Relaxed surfaces of Hf (Fm-3m)

Miller indices refer to the conventional cell with roughly a = 4.5 Å. A slab's termination, or an adsorbate's site, needn't be the most stable one. Unless it was free, the lattice is the bulk crystal's, which may come from another functional.

A (111) slab with S added as an adsorbate (Hf12S), relaxed in RPBE with the first 6 atoms held:
13
Lattice="0 5.545 0 -4.8021 2.7725 0 0 0 22.8419" pbc="T T F"
Hf 0 0 6.383
Hf -1.601 2.773 6.383
Hf -3.201 5.545 6.383
Hf -3.201 1.848 8.803
Hf 0 1.848 8.803
Hf -1.601 4.621 8.803
Hf -1.587 0.932 11.536
Hf -3.215 3.705 11.536
Hf 0 3.68 11.536
Hf -1.626 2.787 13.981
Hf 0 5.516 13.981
Hf -3.176 5.56 13.981
S 0 1.848 15.703

A (111) slab with S added as an adsorbate (Hf12S), relaxed in RPBE with the first 6 atoms held:
13
Lattice="0 5.545 0 -4.8021 2.7725 0 0 0 22.8419" pbc="T T F"
Hf 0 0 6.383
Hf -1.601 2.773 6.383
Hf -3.201 5.545 6.383
Hf -3.201 1.848 8.803
Hf 0 1.848 8.803
Hf -1.601 4.621 8.803
Hf -1.601 0.924 11.52
Hf -3.201 3.697 11.528
Hf 0 3.697 11.528
Hf -0.037 0.021 14
Hf -1.601 2.73 14
Hf -3.164 5.566 14
S -1.601 0.924 15.812
